Relaxed point defects in CeCoSi2 (Cmcm)

Each is one defect in a periodic cell, named by the atoms that it adds and removes. Nearby atoms may have rearranged, and its site needn't be the most stable one. Unless it was free, the lattice is the bulk crystal's, which may come from another functional.

One Ce vacancy (Ce19Co20Si40, net moment 0.4 μB), relaxed in r2SCAN:
79
Lattice="4.0506 0 -8.0127 -4.0506 0 -12.019 -8.1012 16.3676 -24.0381" pbc="T T T"
Si -6.076 12.27 -37.059
Ce -8.096 14.579 -37.066
Co -6.073 13.451 -35.059
Si -10.096 15.684 -35.06
Si -6.08 15.706 -35.035
Si -6.08 12.273 -33.059
Ce -8.101 14.579 -33.052
Co -6.076 13.44 -31.052
Si -10.123 15.706 -31.069
Ce -6.077 9.985 -31.048
Si -8.106 12.282 -31.047
Si -4.051 12.276 -31.049
Co -10.129 13.451 -31.046
Si -6.106 15.684 -31.044
Si -4.049 8.873 -29.038
Co -8.102 11.101 -29.048
Co -4.053 11.122 -29.037
Si -6.085 12.277 -29.042
Ce -8.107 14.579 -29.038
Ce -4.05 14.571 -29.046
Si -4.057 7.486 -27.05
Si -8.099 12.281 -27.052
Ce -6.076 9.974 -27.043
Si -4.052 12.281 -27.034
Co -6.076 13.458 -27.043
Si -6.076 15.716 -27.043
Ce -2.025 6.396 -25.04
Si -4.055 8.842 -25.043
Si -8.103 8.873 -25.047
Co -8.099 11.122 -25.048
Co -4.05 11.101 -25.038
Si -6.067 12.277 -25.044
Ce -8.102 14.571 -25.04
Si -2.069 4.1 -23.054
Co -4.104 5.233 -23.055
Si -4.054 7.488 -23.033
Ce -6.074 9.985 -23.037
Ce -2.028 9.97 -23.041
Si -4.046 12.282 -23.039
Co -6.076 13.44 -23.034
Co -2.027 2.939 -21.049
Si -4.051 4.101 -21.033
Ce -6.085 6.373 -21.04
Ce -2.016 6.373 -21.027
Si -4.051 8.848 -21.033
Co -4.051 11.107 -21.033
Si -6.072 12.273 -21.027
Si -1.901 4.038 -19.032
Co -3.997 5.233 -19.012
Co 0 5.354 -19.03
Si -4.047 7.488 -19.033
Si 0 7.566 -19.03
Ce -6.073 9.97 -19.025
Si -0.004 4.023 -17.154
Si -1.975 0.69 -17.046
Co -2.037 2.937 -17.019
Si -4.066 4.093 -16.993
Ce -2.019 6.374 -17.036
Si -4.046 8.842 -17.024
Ce 0.005 1.809 -15.052
Co 0.02 5.226 -15.079
Ce -4.056 1.809 -14.996
Si -2.025 4.106 -15.024
Co -4.071 5.226 -14.968
Si -4.044 7.486 -15.016
Si 0.016 4.093 -13.055
Si -2.076 0.69 -13.002
Si 2.025 0.674 -13.021
Co -2.014 2.937 -13.028
Co 2.025 2.919 -13.021
Ce -2.032 6.374 -13.011
Si -4.046 4.023 -12.894
Ce -0.042 1.802 -11.017
Si -2.149 4.038 -11.016
Si -2.076 0.691 -9.039
Si 2.076 0.691 -8.989
Co -2.024 2.939 -8.999
Ce 0.042 1.802 -7.011
Si -1.982 4.1 -6.994

One Co vacancy (Ce20Co19Si40, net moment 1.1 μB), relaxed in r2SCAN:
79
Lattice="4.0506 0 -8.0127 -4.0506 0 -12.019 -8.1012 16.3676 -24.0381" pbc="T T T"
Si -6.076 12.276 -37.059
Ce -8.102 14.576 -37.053
Co -6.075 13.439 -35.051
Si -10.134 15.697 -35.052
Si -6.067 15.687 -35.047
Ce -8.101 14.579 -33.052
Si -6.078 12.274 -33.046
Si -8.099 12.284 -31.054
Co -10.127 13.439 -31.053
Si -10.136 15.687 -31.058
Si -6.068 15.697 -31.052
Ce -6.07 9.98 -31.049
Si -4.051 12.278 -31.049
Co -6.074 13.444 -31.047
Co -8.101 11.115 -29.055
Ce -8.1 14.576 -29.052
Si -4.052 8.874 -29.049
Co -4.053 11.123 -29.034
Si -6.081 12.275 -29.044
Ce -4.056 14.571 -29.045
Si -8.096 12.286 -27.055
Si -4.056 7.531 -27.036
Ce -6.076 9.982 -27.043
Si -4.055 12.286 -27.03
Co -6.076 13.452 -27.043
Si -6.076 15.705 -27.043
Co -8.099 11.123 -25.052
Ce -2.025 6.393 -25.04
Si -8.1 8.874 -25.036
Si -4.045 8.869 -25.035
Co -4.05 11.115 -25.031
Si -6.071 12.275 -25.041
Ce -8.096 14.571 -25.041
Si -2.013 4.086 -23.046
Co -4.028 5.271 -23.03
Si -4.04 7.525 -23.031
Ce -6.082 9.98 -23.037
Ce -2.02 9.987 -23.034
Si -4.053 12.284 -23.031
Co -6.078 13.444 -23.038
Co -1.987 2.951 -21.006
Si -4.051 4.048 -21.033
Ce -6.076 6.38 -21.029
Ce -2.025 6.38 -21.038
Si -4.051 8.867 -21.033
Co -4.051 11.112 -21.033
Si -6.073 12.274 -21.04
Ce 0 1.81 -19.03
Si -2.2 4.027 -19.034
Co -4.073 5.271 -19.037
Si -4.061 7.525 -19.035
Si 0 7.554 -19.03
Ce -6.081 9.987 -19.033
Co -2 2.953 -17.063
Si -2.004 0.692 -17.04
Si -4.064 4.08 -17.03
Ce -2.033 6.381 -17.027
Si -4.056 8.869 -17.032
Si -0.004 4.012 -16.872
Ce -4.043 1.745 -15.081
Ce -0.007 1.745 -14.967
Si -2.025 4.061 -15.024
Co -4.042 5.276 -15.025
Co -0.008 5.276 -15.023
Si -4.046 7.531 -15.031
Si -4.047 4.012 -13.176
Si 2.025 0.649 -13.021
Si -2.047 0.692 -13.007
Co 2.025 2.908 -13.021
Co -2.051 2.953 -12.984
Si 0.013 4.08 -13.017
Ce -2.017 6.381 -13.021
Ce 0.052 1.748 -11.013
Si -1.851 4.027 -11.014
Si -2.047 0.691 -9.023
Si 2.047 0.691 -9.006
Co -2.064 2.951 -9.041
Ce -0.052 1.748 -7.016
Si -2.038 4.086 -7.001

One Si vacancy (Ce20Co20Si39), relaxed in r2SCAN:
79
Lattice="4.0506 0 -8.0127 -4.0506 0 -12.019 -8.1012 16.3676 -24.0381" pbc="T T T"
Si -6.076 12.279 -37.059
Ce -8.101 14.579 -37.053
Co -6.081 13.441 -35.053
Si -10.129 15.698 -35.053
Si -6.07 15.692 -35.053
Si -6.078 12.276 -33.05
Ce -8.101 14.581 -33.052
Ce -6.038 9.974 -31.057
Si -8.089 12.283 -31.053
Co -10.122 13.441 -31.052
Co -6.073 13.447 -31.051
Si -10.132 15.692 -31.051
Si -6.073 15.698 -31.051
Si -4.051 12.291 -31.049
Co -8.096 11.12 -29.05
Si -6.075 12.278 -29.052
Ce -8.101 14.579 -29.052
Si -4.055 8.845 -28.988
Co -4.051 11.117 -29.046
Ce -4.052 14.577 -29.045
Si -4.077 7.535 -26.995
Ce -6.076 9.99 -27.043
Si -8.105 12.288 -27.048
Si -4.047 12.288 -27.037
Co -6.076 13.442 -27.043
Si -6.076 15.694 -27.043
Si -8.096 8.845 -25.098
Ce -2.025 6.393 -25.04
Si -4.056 8.876 -25.01
Co -8.101 11.117 -25.04
Co -4.056 11.12 -25.035
Si -6.077 12.278 -25.033
Ce -8.1 14.577 -25.041
Si -2.001 4.105 -23.028
Co -4.009 5.282 -23.015
Si -4.05 7.519 -23.016
Ce -6.113 9.974 -23.029
Ce -2.021 9.986 -23.039
Si -4.062 12.283 -23.032
Co -6.079 13.447 -23.035
Co -2.029 2.93 -21.033
Si -4.051 4.095 -21.033
Ce -6.138 6.381 -21.049
Ce -1.963 6.381 -21.018
Si -4.051 8.876 -21.033
Co -4.051 11.115 -21.033
Si -6.073 12.276 -21.036
Co -4.092 5.282 -19.052
Si -4.052 7.519 -19.05
Ce 0 1.827 -19.03
Si -2.142 4.081 -19.031
Co 0 4.987 -19.03
Ce -6.08 9.986 -19.028
Si -4.04 4.096 -17.066
Ce -1.966 6.377 -17.056
Si -4.045 8.876 -17.057
Si -2.01 0.678 -17.035
Co -2.023 2.929 -17.026
Si 0.003 4.069 -16.913
Ce -4.043 1.78 -15.063
Co -4.033 5.282 -15.076
Si -4.024 7.535 -15.071
Ce -0.007 1.78 -14.985
Si -2.025 4.102 -15.024
Co -0.018 5.282 -14.972
Si -4.054 4.069 -13.135
Si -2.041 0.678 -13.013
Si 2.025 0.674 -13.021
Co -2.028 2.929 -13.022
Co 2.025 2.937 -13.021
Si -0.01 4.096 -12.982
Ce -2.084 6.377 -12.991
Ce 0.028 1.775 -11.007
Si -1.908 4.081 -11.017
Si -2.045 0.679 -9.018
Si 2.045 0.679 -9.011
Co -2.021 2.93 -9.015
Ce -0.028 1.775 -7.021
Si -2.05 4.105 -7.019
